Relaxed surfaces of CoPdSn2Te2 (P21/c)

Miller indices refer to the conventional cell with roughly a = 6.5 Å, b = 6.6 Å, c = 12.2 Å, beta = 90.2°. A slab's termination, or an adsorbate's site, needn't be the most stable one. Unless it was free, the lattice is the bulk crystal's, which may come from another functional.

A (001) slab with F added as an adsorbate (4 Co, 1 F, 4 Pd, 8 Sn and 8 Te atoms), relaxed in r2SCAN with the first 12 atoms held:
25
Lattice="6.5147 0 0 0 6.5755 0 0 0 24.9839" pbc="T T F"
Te 0.847 6.276 6.102
Te 2.381 3.133 6.158
Pd 3.242 0.742 6.897
Co 0.192 4.04 7.001
Sn 4.378 4.983 7.192
Sn 5.657 1.779 7.296
Sn 2.226 1.609 9.133
Sn 1.071 4.844 9.105
Co 0.001 2.581 9.682
Pd 3.409 5.867 9.694
Te 4.221 3.39 10.267
Te 5.862 0.219 10.427
Te 0.805 3.475 12.059
Te 2.464 0.117 12.203
Co 0.156 5.908 12.717
Pd 3.305 2.584 12.793
Sn 4.48 4.892 13.333
Sn 5.648 1.52 13.618
Sn 1.034 5.304 15.061
Sn 2.324 2.202 15.336
Pd 3.45 4.564 15.707
Co 6.47 1.347 15.938
Te 5.77 3.569 16.509
Te 4.16 0.414 16.558
F 0.798 6.483 16.85

A (001) slab with F added as an adsorbate (4 Co, 1 F, 4 Pd, 8 Sn and 8 Te atoms), relaxed in r2SCAN with the first 12 atoms held:
25
Lattice="6.5147 0 0 0 6.5755 0 0 0 24.9839" pbc="T T F"
Te 0.847 6.276 6.102
Te 2.381 3.133 6.158
Pd 3.242 0.742 6.897
Co 0.192 4.04 7.001
Sn 4.378 4.983 7.192
Sn 5.657 1.779 7.296
Sn 2.226 1.609 9.133
Sn 1.071 4.844 9.105
Co 0.001 2.581 9.682
Pd 3.409 5.867 9.694
Te 4.221 3.39 10.267
Te 5.862 0.219 10.427
Te 0.831 3.505 12.043
Te 2.466 0.123 12.198
Co 0.175 5.88 12.76
Pd 3.276 2.611 12.852
Sn 4.466 4.946 13.31
Sn 5.626 1.572 13.381
Sn 1.071 5.076 15.091
Sn 2.325 1.594 15.447
Co 6.485 0.714 15.477
Pd 3.514 4.037 15.481
Te 5.942 3.001 16.298
Te 4.362 6.382 16.438
F 2.546 2.722 17.163

A (001) slab (4 Co, 4 Pd, 8 Sn and 8 Te atoms), relaxed in r2SCAN with the first 12 atoms held:
24
Lattice="6.5147 0 0 0 6.5755 0 0 0 24.9839" pbc="T T F"
Te 0.847 6.276 6.102
Te 2.381 3.133 6.158
Pd 3.242 0.742 6.897
Co 0.192 4.04 7.001
Sn 4.378 4.983 7.192
Sn 5.657 1.779 7.296
Sn 2.226 1.609 9.133
Sn 1.071 4.844 9.105
Co 0.001 2.581 9.682
Pd 3.409 5.867 9.694
Te 4.221 3.39 10.267
Te 5.862 0.219 10.427
Te 0.811 3.503 12.056
Te 2.456 0.099 12.22
Pd 3.264 2.578 12.793
Co 0.16 5.867 12.799
Sn 5.603 1.554 13.38
Sn 4.452 4.894 13.354
Sn 1.018 5.064 15.193
Sn 2.294 1.693 15.294
Co 6.482 0.748 15.483
Pd 3.432 4.026 15.586
Te 4.294 6.417 16.324
Te 5.827 2.986 16.38
